Relaxed surfaces of Mn2Ni3Si (P63/mmc)

Miller indices refer to the conventional cell with roughly a = 4.7 Å, c = 7.5 Å. A slab's termination, or an adsorbate's site, needn't be the most stable one. Unless it was free, the lattice is the bulk crystal's, which may come from another functional.

A (10-10) slab (12 Mn, 18 Ni and 6 Si atoms), relaxed in r2SCAN:
36
Lattice="4.7608 0 0 0 7.2855 0 0 0 25.3337" pbc="T T F"
Ni 2.38 5.464 7.118
Mn 0 4.099 7.356
Mn 0 6.829 7.356
Ni 1.137 1.821 7.88
Ni 3.624 1.821 7.88
Si 2.38 0.003 8.474
Si 2.38 3.64 8.473
Ni 1.177 5.464 9.249
Ni 3.583 5.464 9.249
Ni 2.38 1.821 9.937
Mn 0 0.486 9.966
Mn 0 3.157 9.966
Mn 2.38 4.117 11.287
Ni 0 5.464 11.261
Mn 2.38 6.812 11.287
Ni 1.22 1.821 11.971
Ni 3.541 1.821 11.971
Si 0 0 12.667
Si 0 3.643 12.667
Ni 1.22 5.464 13.363
Ni 3.541 5.464 13.363
Mn 2.38 0.474 14.047
Mn 2.38 3.169 14.047
Ni 0 1.822 14.073
Mn 0 4.129 15.368
Ni 2.38 5.464 15.397
Mn 0 6.8 15.368
Ni 1.177 1.821 16.084
Ni 3.583 1.821 16.084
Si 2.38 3.646 16.86
Si 2.38 7.283 16.86
Ni 1.137 5.464 17.454
Ni 3.624 5.464 17.454
Mn 0 0.457 17.978
Mn 0 3.186 17.977
Ni 2.38 1.821 18.216

A (10-12) slab (16 Mn, 24 Ni and 8 Si atoms), relaxed in r2SCAN:
48
Lattice="4.7608 0 0 0 11.0034 0 0 0 25.0052" pbc="T T F"
Mn 0 2.332 7.38
Ni 1.202 0.089 7.614
Ni 3.559 0.089 7.614
Ni 0 5.108 8.04
Mn 2.38 8.637 7.99
Si 2.38 1.797 8.395
Si 0 7.246 8.358
Ni 0 9.469 8.755
Mn 2.38 5.839 8.969
Ni 1.162 3.496 9.28
Ni 3.599 3.496 9.28
Mn 0 0.979 9.74
Mn 2.38 10.38 9.911
Ni 1.213 7.917 10.231
Ni 3.548 7.917 10.231
Mn 0 5.515 10.592
Ni 2.38 1.911 10.703
Si 2.38 4.149 11.141
Si 0 9.641 11.115
Ni 2.38 6.401 11.576
Mn 0 2.805 11.688
Ni 1.216 0.375 12.033
Ni 3.545 0.375 12.033
Mn 2.38 8.928 12.404
Mn 0 7.277 12.601
Ni 1.165 4.826 12.972
Ni 3.596 4.826 12.972
Mn 2.38 2.397 13.317
Ni 0 9.804 13.429
Si 0 1.052 13.864
Si 2.38 6.564 13.891
Ni 0 3.291 14.302
Mn 2.38 10.69 14.413
Ni 1.167 8.288 14.774
Ni 3.594 8.288 14.774
Mn 0 5.825 15.095
Mn 2.38 4.223 15.265
Ni 1.219 1.706 15.725
Ni 3.542 1.706 15.725
Mn 0 10.366 16.036
Ni 2.38 6.736 16.251
Si 0 3.405 16.61
Si 2.38 8.959 16.648
Ni 2.38 0.094 16.965
Mn 0 7.568 17.015
Ni 1.178 5.113 17.391
Ni 3.583 5.113 17.391
Mn 2.38 2.87 17.625

A (10-11) slab (24 Mn, 36 Ni and 12 Si atoms), relaxed in r2SCAN:
72
Lattice="4.7608 0 0 0 16.7425 0 0 0 25.0448" pbc="T T F"
Si 0 3.118 7.339
Ni 0 0.992 7.481
Mn 0 14.741 7.75
Mn 2.38 6.608 7.819
Ni 2.38 10.263 7.828
Mn 2.38 2.057 8.131
Mn 0 10.426 8.286
Ni 1.198 4.505 8.608
Ni 3.563 4.505 8.608
Ni 1.221 12.645 8.613
Ni 3.539 12.645 8.613
Si 2.38 14.604 8.865
Si 0 6.418 8.952
Ni 1.167 16.564 9.12
Ni 3.594 16.564 9.12
Ni 1.223 8.392 9.168
Ni 3.538 8.392 9.168
Mn 0 2.182 9.805
Mn 2.38 10.57 10.051
Ni 2.38 3.422 10.356
Ni 0 11.767 10.419
Mn 0 14.383 10.369
Mn 2.38 6.083 10.461
Si 2.38 1.107 10.674
Si 0 9.493 10.827
Ni 2.38 15.582 10.977
Mn 0 4.579 11.083
Ni 0 7.263 11.06
Mn 2.38 12.93 11.08
Mn 0 0.03 11.615
Mn 2.38 8.411 11.755
Ni 1.169 2.369 12.202
Ni 3.592 2.369 12.202
Ni 1.207 10.759 12.311
Ni 3.554 10.759 12.311
Si 2.38 4.309 12.522
Si 0 12.681 12.523
Ni 1.207 14.602 12.734
Ni 3.554 14.602 12.734
Ni 1.169 6.249 12.842
Ni 3.592 6.249 12.842
Mn 2.38 0.207 13.29
Mn 0 8.589 13.43
Ni 0 1.355 13.984
Mn 0 4.04 13.961
Mn 2.38 12.431 13.965
Ni 2.38 9.779 14.067
Si 0 15.869 14.218
Si 2.38 7.512 14.371
Mn 2.38 2.536 14.584
Ni 0 13.594 14.626
Ni 2.38 5.197 14.688
Mn 0 10.978 14.676
Mn 2.38 14.792 14.994
Mn 0 6.436 15.24
Ni 1.223 0.227 15.877
Ni 3.538 0.227 15.877
Ni 1.167 8.797 15.925
Ni 3.594 8.797 15.925
Si 0 2.2 16.092
Si 2.38 10.757 16.18
Ni 1.198 4.113 16.437
Ni 3.563 4.113 16.437
Ni 1.221 12.715 16.432
Ni 3.539 12.715 16.432
Mn 0 14.936 16.759
Mn 2.38 6.562 16.914
Mn 2.38 2.01 17.226
Ni 2.38 15.098 17.217
Mn 0 10.62 17.295
Ni 0 7.626 17.563
Si 0 5.5 17.705

A (0001) slab (8 Mn, 12 Ni and 4 Si atoms, net moment 0.5 μB), relaxed in r2SCAN with the first 8 atoms held:
24
Lattice="4.7608 0 0 -2.3804 4.123 0 0 0 27.5071" pbc="T T F"
Si 0 0 11.26
Mn 0 2.749 11.738
Ni 1.216 0.702 13.082
Ni 3.545 0.702 13.082
Ni 2.38 2.719 13.082
Mn 0 2.749 14.426
Si 0 0 14.903
Mn 2.38 1.374 15.38
Mn 0 2.749 7.294
Si 0 0 7.542
Mn 2.38 1.374 8.12
Ni 0 1.394 9.443
Ni -1.174 3.426 9.443
Ni 1.174 3.426 9.443
Mn 2.38 1.374 10.788
Ni 0 1.41 16.719
Ni -1.159 3.418 16.719
Ni 1.159 3.418 16.719
Mn 2.38 1.374 18.045
Si 0 0 18.492
Mn 0 2.749 19.118
Ni 1.199 0.692 20.244
Ni 3.562 0.692 20.244
Ni 2.38 2.739 20.244

A (11-20) slab (20 Mn, 30 Ni and 10 Si atoms), relaxed in r2SCAN:
60
Lattice="7.2855 0 0 0 8.246 0 0 0 26.2332" pbc="T T F"
Ni 1.821 3.692 7.33
Ni 1.821 7.255 7.312
Ni 1.821 1.403 8.301
Ni 5.464 6.838 8.408
Si 0.015 8.215 8.373
Si 3.628 8.215 8.374
Mn 4.043 2.738 8.498
Mn 6.885 2.738 8.498
Mn 0.445 5.486 8.508
Mn 3.198 5.486 8.508
Ni 5.464 0.752 9.409
Ni 5.464 4.74 9.412
Ni 1.821 3.417 9.559
Ni 1.821 7.56 9.629
Ni 5.464 2.702 10.736
Mn 0.478 1.353 10.765
Mn 3.164 1.353 10.765
Si 3.656 4.133 10.793
Si 7.272 4.133 10.793
Ni 1.821 5.526 10.794
Mn 4.129 6.874 10.759
Mn 6.799 6.874 10.759
Ni 5.464 0.671 11.843
Ni 5.464 4.832 11.934
Ni 1.821 7.543 11.939
Ni 1.821 3.409 11.964
Si 0 0 13.117
Si 3.643 0 13.117
Ni 1.821 1.402 13.128
Mn 4.122 2.739 13.101
Mn 6.806 2.74 13.101
Mn 0.479 5.507 13.132
Mn 3.164 5.506 13.132
Ni 5.464 6.844 13.105
Ni 5.464 0.703 14.294
Ni 1.821 3.414 14.299
Ni 5.464 4.837 14.269
Ni 1.821 7.575 14.391
Ni 5.464 2.72 15.439
Si 0.013 4.113 15.44
Si 3.629 4.113 15.44
Mn 0.487 1.372 15.474
Mn 3.156 1.372 15.474
Ni 1.821 5.544 15.497
Mn 4.121 6.893 15.468
Mn 6.807 6.893 15.468
Ni 5.464 0.686 16.605
Ni 5.464 4.829 16.674
Ni 1.821 3.506 16.822
Ni 1.821 7.494 16.824
Mn 4.088 2.76 17.726
Mn 6.84 2.76 17.726
Mn 0.4 5.508 17.735
Mn 3.242 5.508 17.735
Ni 1.821 1.408 17.825
Si 3.658 0.031 17.86
Si 7.27 0.031 17.86
Ni 5.464 6.843 17.932
Ni 5.464 0.991 18.921
Ni 5.464 4.554 18.903

A (11-22) slab (24 Mn, 36 Ni and 12 Si atoms), relaxed in r2SCAN:
72
Lattice="8.246 0 0 0 8.7031 0 0 0 26.2361" pbc="T T F"
Ni 2.738 0.281 7.3
Mn 6.852 1.265 8.015
Mn 5.561 5.662 8.008
Si 4.14 1.816 8.081
Ni 3.305 4.025 8.168
Ni 7.706 4.011 8.186
Si 0.049 6.112 8.154
Ni 0.742 8.315 8.162
Ni 4.773 8.348 8.18
Mn 1.389 2.109 8.488
Mn 2.723 6.52 8.461
Ni 5.552 3.302 9.015
Ni 6.838 7.619 9.09
Mn 2.751 0.042 9.905
Mn 1.375 4.398 9.906
Ni 3.449 2.602 10.135
Ni 7.545 2.628 10.071
Si 4.118 4.78 10.134
Ni 4.814 6.986 10.078
Si 8.24 0.418 10.173
Ni 0.69 6.956 10.18
Mn 5.481 0.841 10.419
Mn 6.898 5.176 10.414
Ni 1.41 1.974 11.127
Ni 2.718 6.318 11.137
Mn 5.5 3.092 11.858
Mn 6.868 7.434 11.867
Ni 3.427 1.338 12.097
Ni 7.544 1.314 12.144
Si 8.243 3.488 12.126
Ni 0.704 5.675 12.113
Ni 4.829 5.655 12.125
Si 4.123 7.84 12.126
Mn 2.754 3.89 12.388
Mn 1.374 8.248 12.405
Ni 5.527 0.669 13.117
Ni 6.842 5.018 13.118
Mn 1.37 1.797 13.848
Mn 2.749 6.142 13.83
Ni 3.419 0.011 14.123
Ni 7.54 0.032 14.111
Si 4.126 2.199 14.109
Ni 0.697 4.348 14.139
Ni 4.826 4.373 14.092
Si 0 6.549 14.11
Mn 6.869 2.594 14.378
Mn 5.501 6.956 14.368
Ni 2.714 3.712 15.108
Ni 1.405 8.072 15.098
Mn 5.471 0.511 15.822
Mn 6.888 4.845 15.817
Si 0.005 0.906 16.102
Ni 0.674 3.084 16.101
Si 4.129 5.268 16.063
Ni 3.433 7.434 16.056
Ni 4.825 3.058 16.165
Ni 7.555 7.404 16.158
Mn 2.748 1.289 16.33
Mn 1.372 5.645 16.33
Ni 5.532 6.77 17.146
Ni 6.817 2.384 17.221
Mn 2.734 3.578 17.748
Mn 1.4 7.87 17.775
Ni 4.664 1.675 18.05
Ni 0.818 1.662 18.068
Ni 7.596 6.042 18.055
Ni 3.381 6.074 18.074
Si 4.075 8.278 18.081
Mn 6.808 0.024 18.227
Si 8.229 3.871 18.155
Mn 5.517 4.421 18.221
Ni 1.385 5.406 18.936

A (10-13) slab (20 Mn, 30 Ni and 10 Si atoms, net moment 0.7 μB), relaxed in r2SCAN with the first 20 atoms held:
60
Lattice="4.7608 0 0 2.3804 14.3552 0 0 0 24.5531" pbc="T T F"
Mn 2.38 9.861 10.341
Ni 3.545 12.332 10.446
Ni 5.977 12.332 10.446
Mn 2.38 0.422 10.565
Ni 4.761 3.983 11.136
Si 2.38 7.25 11.325
Ni 4.761 10.517 11.514
Mn 2.38 14.078 12.085
Ni 1.216 2.168 12.204
Ni 3.545 2.168 12.204
Mn 2.38 4.639 12.309
Mn 4.761 6.308 12.434
Si 4.761 12.651 12.371
Ni 3.596 8.779 12.538
Ni 5.925 8.779 12.538
Mn 2.38 11.225 12.657
Ni 2.38 0.43 13.228
Si 4.761 3.698 13.417
Ni 2.38 6.965 13.607
Mn 4.761 10.525 14.178
Si 2.38 14.248 7.267
Ni 2.38 3.388 7.472
Mn 4.761 6.858 8.038
Ni 3.576 9.352 8.112
Ni 5.946 9.352 8.112
Si 2.38 5.435 8.151
Mn 2.38 11.704 8.191
Ni 1.222 1.517 8.327
Ni 3.539 1.517 8.327
Mn 4.761 13.492 8.288
Mn 4.761 3.922 8.475
Ni 2.38 7.551 8.959
Si 4.761 10.874 9.186
Ni 2.38 14.087 9.495
Mn 2.38 3.298 9.993
Ni 1.168 5.741 10.11
Ni 3.593 5.741 10.11
Mn 4.761 8.206 10.249
Si 4.761 1.864 10.26
Ni 3.546 12.948 14.303
Ni 5.976 12.948 14.303
Mn 4.761 1.119 14.356
Si 2.38 9.119 14.437
Mn 2.38 2.75 14.478
Ni 1.213 5.212 14.632
Ni 3.548 5.212 14.632
Mn 4.761 7.649 14.739
Ni 2.38 11.221 15.434
Si 2.38 0.093 15.532
Ni 4.761 3.4 15.774
Mn 2.38 7.022 16.268
Ni 3.591 9.384 16.32
Ni 5.93 9.384 16.32
Mn 4.761 11.816 16.377
Mn 2.38 13.678 16.462
Ni 1.198 1.608 16.621
Ni 3.563 1.608 16.621
Si 4.761 5.506 16.594
Mn 2.38 4.09 16.698
Ni 4.761 7.556 17.261

A (20-23) slab (28 Mn, 42 Ni and 14 Si atoms, net moment 0.4 μB), relaxed in r2SCAN with the first 33 atoms held:
84
Lattice="4.7608 0 0 2.3804 19.113 0 0 0 26.4231" pbc="T T F"
Ni 3.596 17.488 10.996
Ni 5.925 17.488 10.996
Mn 2.38 10.583 11.425
Si 4.761 0.218 11.64
Mn 4.761 4.41 11.593
Mn 2.38 15.139 11.687
Mn 4.761 8.966 11.855
Ni 1.216 2.061 12.284
Ni 3.545 2.061 12.284
Ni 4.761 11.588 12.317
Si 4.761 13.885 12.426
Ni 4.761 16.183 12.534
Ni 1.165 6.597 12.568
Ni 3.596 6.597 12.568
Mn 4.761 18.805 12.997
Si 2.38 8.44 13.212
Mn 2.38 12.632 13.164
Mn 2.38 4.248 13.259
Mn 2.38 17.188 13.426
Ni 4.761 0.698 13.889
Ni 3.596 10.283 13.855
Ni 5.925 10.283 13.855
Si 4.761 2.995 13.997
Ni 4.761 5.292 14.106
Ni 3.545 14.82 14.14
Ni 5.977 14.82 14.14
Mn 4.761 7.915 14.568
Mn 2.38 1.741 14.736
Mn 4.761 12.471 14.83
Si 4.761 16.663 14.783
Mn 2.38 6.297 14.998
Ni 3.545 18.505 15.427
Ni 5.977 18.505 15.427
Mn 4.761 3.354 7.434
Ni 1.203 1.201 7.984
Ni 3.558 1.201 7.984
Ni 4.761 7.037 8.105
Si 2.38 3.053 8.447
Mn 2.38 7.091 8.596
Mn 4.761 17.903 8.678
Mn 2.38 11.435 8.931
Ni 1.151 4.907 9.055
Ni 3.609 4.907 9.055
Ni 2.38 14.383 9.238
Si 2.38 16.552 9.246
Ni 2.38 18.824 9.319
Ni 1.159 9.203 9.364
Ni 3.602 9.203 9.364
Mn 4.761 2.347 9.936
Si 4.761 11.054 10.036
Mn 4.761 15.237 10.041
Mn 2.38 0.784 10.329
Mn 4.761 6.879 10.337
Ni 2.38 3.416 10.708
Ni 3.549 12.922 10.656
Ni 5.972 12.922 10.656
Si 2.38 5.66 10.881
Ni 2.38 7.986 10.958
Ni 2.38 8.901 15.496
Si 2.38 11.218 15.564
Ni 1.21 3.925 15.749
Ni 3.55 3.925 15.749
Ni 2.38 13.5 15.674
Mn 2.38 16.121 16.094
Si 4.761 5.783 16.338
Mn 4.761 9.995 16.25
Mn 4.761 1.637 16.386
Mn 4.761 14.562 16.491
Ni 1.202 7.558 17.052
Ni 3.559 7.558 17.052
Ni 4.761 17.188 17.1
Si 2.38 0.332 17.179
Ni 2.38 2.495 17.192
Ni 3.6 12.151 17.304
Ni 5.922 12.151 17.304
Mn 2.38 5.311 17.492
Mn 2.38 18.125 17.745
Mn 2.38 9.847 17.944
Si 2.38 13.951 17.947
Ni 3.558 15.757 18.468
Ni 5.963 15.757 18.468
Si 4.761 8.663 18.557
Ni 4.761 10.778 18.774
Mn 4.761 13.587 19.02

A (20-21) slab (24 Mn, 36 Ni and 12 Si atoms, net moment 0.6 μB), relaxed in r2SCAN with the first 29 atoms held:
72
Lattice="4.7608 0 0 2.3804 15.1431 0 0 0 25.8511" pbc="T T F"
Mn 4.761 5.973 10.777
Mn 2.38 2.094 11.107
Ni 3.596 14.842 11.128
Ni 5.925 14.842 11.128
Ni 2.38 7.258 11.171
Si 2.38 12.898 11.308
Ni 4.761 3.395 11.445
Mn 4.761 8.559 11.508
Ni 3.596 10.954 11.487
Ni 5.925 10.954 11.487
Mn 2.38 4.68 11.839
Si 4.761 1.26 12.3
Mn 4.761 12.983 12.76
Ni 1.216 6.709 13.112
Ni 3.545 6.709 13.112
Mn 2.38 9.104 13.091
Ni 2.38 14.268 13.155
Si 4.761 4.765 13.291
Ni 4.761 10.405 13.428
Mn 2.38 0.426 13.492
Ni 1.216 2.821 13.471
Ni 3.545 2.821 13.471
Mn 2.38 11.69 13.823
Si 4.761 8.27 14.283
Mn 2.38 4.85 14.744
Mn 4.761 0.971 15.074
Ni 4.761 6.135 15.138
Ni 3.545 13.719 15.096
Ni 5.977 13.719 15.096
Ni 1.147 0.784 7.239
Ni 3.614 0.784 7.239
Mn 4.761 3.156 7.296
Ni 4.761 8.932 7.3
Si 4.761 13.951 7.368
Ni 2.38 4.536 7.458
Ni 3.587 12.02 7.558
Ni 5.935 12.02 7.558
Mn 2.38 9.678 7.717
Mn 4.761 5.816 7.999
Si 2.38 2.393 8.257
Mn 2.38 14.053 8.716
Ni 3.6 7.86 9.086
Ni 5.921 7.86 9.086
Ni 2.38 0.225 9.191
Mn 4.761 10.273 9.212
Si 2.38 5.923 9.285
Ni 1.174 3.947 9.492
Ni 3.587 3.947 9.492
Ni 2.38 11.517 9.463
Mn 4.761 1.515 9.569
Mn 4.761 12.816 9.885
Si 2.38 9.374 10.374
Si 4.761 11.794 15.243
Ni 2.38 2.249 15.411
Mn 2.38 7.465 15.409
Ni 3.542 9.839 15.467
Ni 5.98 9.839 15.467
Mn 4.761 3.555 15.718
Si 2.38 0.113 16.341
Mn 2.38 11.86 16.677
Mn 4.761 7.948 17.023
Ni 1.182 5.568 17.113
Ni 3.579 5.568 17.113
Ni 4.761 13.072 17.139
Si 2.38 3.646 17.254
Mn 2.38 14.501 17.303
Ni 1.141 1.72 17.405
Ni 3.62 1.72 17.405
Ni 2.38 9.273 17.439
Mn 4.761 10.583 17.615
Si 2.38 7.207 18.03
Mn 4.761 3.748 18.392

A (11-23) slab (24 Mn, 36 Ni and 12 Si atoms, net moment 0.7 μB), relaxed in r2SCAN with the first 29 atoms held:
72
Lattice="8.246 0 0 4.123 10.2018 0 0 0 24.4615" pbc="T T F"
Mn 6.872 3.878 10.449
Ni 1.404 0.57 10.54
Ni 4.825 5.688 10.522
Ni 8.948 5.653 10.558
Mn 10.995 7.463 10.631
Si 8.246 7.804 10.965
Mn 5.497 8.145 11.299
Ni 2.719 4.837 11.39
Ni 11.667 9.92 11.408
Ni 7.544 9.956 11.372
Mn 5.497 1.529 11.481
Si 8.246 1.87 11.815
Mn 2.749 2.211 12.149
Ni 8.948 4.022 12.222
Ni 9.65 9.105 12.24
Ni 4.825 3.986 12.258
Mn 6.872 5.797 12.331
Si 4.123 6.138 12.665
Mn 9.62 6.479 12.999
Ni 6.842 3.171 13.09
Ni 3.421 8.29 13.072
Ni 7.544 8.254 13.108
Mn 5.497 10.065 13.181
Si 4.123 0.204 13.515
Mn 6.872 0.545 13.849
Ni 4.825 2.356 13.922
Ni 5.527 7.439 13.94
Ni 8.948 2.32 13.958
Mn 2.749 4.131 14.031
Ni 9.619 3.936 7.289
Ni 8.894 9.165 7.282
Mn 6.723 0.564 7.424
Si 4.039 0.979 7.576
Mn 1.401 1.36 8.008
Ni 3.375 3.139 8.019
Ni 7.587 3.125 8.046
Ni 10.976 8.276 8.074
Mn 5.508 4.775 8.204
Si 8.214 5.267 8.375
Ni 5.515 2.263 8.811
Mn 2.743 5.563 8.758
Ni 8.98 7.365 8.803
Ni 4.759 7.361 8.875
Mn 6.888 9.06 8.949
Si 4.192 9.484 9.222
Ni 7.553 1.424 9.644
Ni 6.834 6.527 9.649
Ni 3.416 1.39 9.728
Mn 9.59 9.798 9.655
Mn 1.366 3.224 9.817
Si 4.113 3.521 10.141
Si 8.23 4.475 14.366
Mn 5.478 4.791 14.652
Ni 2.718 1.488 14.833
Ni 3.419 6.586 14.842
Ni 7.546 6.612 14.755
Mn 9.585 8.417 14.829
Si 4.174 8.742 15.24
Mn 6.892 9.162 15.526
Ni 0.639 0.656 15.611
Ni 4.86 0.665 15.689
Mn 6.867 2.441 15.68
Ni 9.642 5.71 15.726
Si 4.163 2.792 16.073
Mn 1.43 3.213 16.278
Ni 3.573 4.868 16.423
Ni 7.391 4.861 16.444
Mn 5.513 6.715 16.426
Ni 10.975 9.946 16.408
Si 8.16 7.025 16.902
Mn 10.85 7.458 17.059
Ni 8.89 9.048 17.195

A (21-30) slab (28 Mn, 42 Ni and 14 Si atoms), relaxed in r2SCAN:
84
Lattice="7.2855 0 0 0 12.596 0 0 0 24.669" pbc="T T F"
Ni 5.466 5.22 7.31
Mn 4.053 11.641 7.365
Mn 6.875 11.641 7.365
Ni 1.819 4.281 7.487
Ni 1.821 10.305 7.483
Ni 5.464 1.357 7.829
Si 3.644 8.966 7.791
Si 7.285 8.966 7.791
Ni 5.464 7.603 7.907
Ni 1.821 12.527 8.162
Mn 0.43 6.269 8.287
Mn 3.213 6.269 8.286
Mn 4.101 3.614 8.747
Mn 6.827 3.613 8.748
Ni 5.464 9.907 8.654
Ni 1.821 2.332 8.921
Ni 1.821 8.401 8.919
Si 0.004 0.97 9.138
Si 3.638 0.97 9.138
Ni 5.464 5.852 9.476
Ni 5.464 12.138 9.471
Ni 1.821 4.509 9.739
Mn 0.484 10.788 9.795
Mn 3.159 10.788 9.795
Ni 5.464 1.84 10.238
Mn 4.123 8.094 10.315
Mn 6.806 8.094 10.316
Ni 1.821 0.463 10.503
Ni 1.821 6.776 10.571
Si 0.001 5.408 10.857
Si 3.642 5.408 10.856
Ni 5.464 10.356 10.995
Ni 5.464 4.029 11.054
Mn 0.482 2.701 11.288
Mn 3.161 2.701 11.288
Ni 1.821 8.983 11.252
Mn 4.117 0.009 11.765
Mn 6.811 0.009 11.765
Ni 5.464 6.321 11.861
Ni 1.821 4.94 12.136
Ni 1.821 11.276 12.054
Si 0 9.897 12.335
Si 3.643 9.897 12.334
Ni 5.464 2.257 12.533
Ni 5.464 8.517 12.615
Ni 1.821 0.877 12.808
Mn 0.475 7.189 12.904
Mn 3.168 7.189 12.904
Mn 4.125 4.497 13.381
Mn 6.804 4.497 13.381
Ni 5.464 10.811 13.417
Ni 1.821 3.169 13.615
Ni 1.821 9.438 13.674
Si -0.001 1.79 13.813
Si 3.643 1.79 13.812
Ni 5.464 0.422 14.098
Ni 5.464 6.734 14.166
Ni 1.821 5.358 14.431
Mn 0.48 11.7 14.354
Mn 3.163 11.7 14.353
Ni 5.464 2.689 14.93
Mn 4.127 9.006 14.874
Mn 6.801 9.006 14.874
Ni 1.821 1.346 15.193
Ni 1.821 7.656 15.198
Si 3.647 6.228 15.531
Si 7.281 6.227 15.531
Ni 5.464 4.865 15.748
Ni 5.464 11.392 15.75
Mn 0.458 3.584 15.922
Mn 3.185 3.584 15.921
Ni 1.821 9.887 16.015
Mn 4.072 0.928 16.382
Mn 6.855 0.929 16.383
Ni 5.464 7.266 16.507
Ni 1.821 5.84 16.839
Ni 1.821 12.19 16.762
Si 0.001 10.828 16.878
Si 3.642 10.828 16.878
Ni 5.461 2.917 17.182
Ni 5.464 9.489 17.186
Mn 0.411 8.153 17.304
Mn 3.232 8.153 17.304
Ni 1.823 1.977 17.359

A (11-21) slab (20 Mn, 30 Ni and 10 Si atoms, net moment 1.7 μB), relaxed in r2SCAN with the first 24 atoms held:
60
Lattice="8.246 0 0 4.123 7.6645 0 0 0 25.2004" pbc="T T F"
Mn 6.872 0.791 10.534
Si 4.123 1.245 10.682
Mn 1.374 1.699 10.831
Ni 5.527 2.976 11.248
Ni 4.825 6.816 11.224
Ni 8.948 6.8 11.272
Mn 9.62 4.253 11.665
Si 4.123 4.707 11.814
Mn 6.872 5.161 11.962
Ni 3.421 2.598 12.404
Ni 7.544 2.614 12.355
Ni 10.965 6.439 12.379
Mn 2.749 0.052 12.797
Si 8.246 0.505 12.945
Mn 5.497 0.959 13.093
Ni 1.404 2.237 13.511
Ni 4.825 6.061 13.535
Ni 8.948 6.077 13.486
Mn 5.497 3.514 13.928
Si 8.246 3.968 14.076
Mn 2.749 4.422 14.225
Ni 3.421 1.875 14.618
Ni 6.842 5.699 14.642
Ni 7.544 1.859 14.666
Mn 9.699 5.651 7.344
Si 4.12 6.139 7.45
Mn 6.838 6.565 7.649
Ni 6.853 0.21 7.932
Ni 3.555 4.111 7.897
Ni 7.432 4.155 7.884
Mn 2.756 1.544 8.419
Si 8.194 1.995 8.422
Mn 5.517 2.397 8.65
Ni 9.656 3.672 8.887
Ni 4.891 7.615 8.911
Ni 8.874 7.569 8.851
Mn 5.49 4.979 9.469
Si 8.257 5.425 9.594
Mn 11.001 5.881 9.768
Ni 3.424 3.352 10.077
Ni 7.559 3.34 10.154
Ni 6.84 7.176 10.151
Mn 11.016 6.978 15.027
Si 8.252 7.451 15.157
Mn 1.367 0.23 15.332
Ni 4.799 5.313 15.746
Ni 5.527 1.51 15.831
Ni 8.96 5.318 15.794
Mn 9.621 2.777 16.221
Si 4.089 3.192 16.426
Mn 6.889 3.646 16.4
Ni 3.382 1.046 16.911
Ni 7.596 1.048 16.881
Ni 2.696 4.923 16.99
Mn 6.887 6.246 17.209
Si 4.079 6.632 17.509
Mn 9.628 7.155 17.465
Ni 1.38 0.621 17.917
Ni 8.689 4.589 17.919
Ni 5.092 4.607 17.954
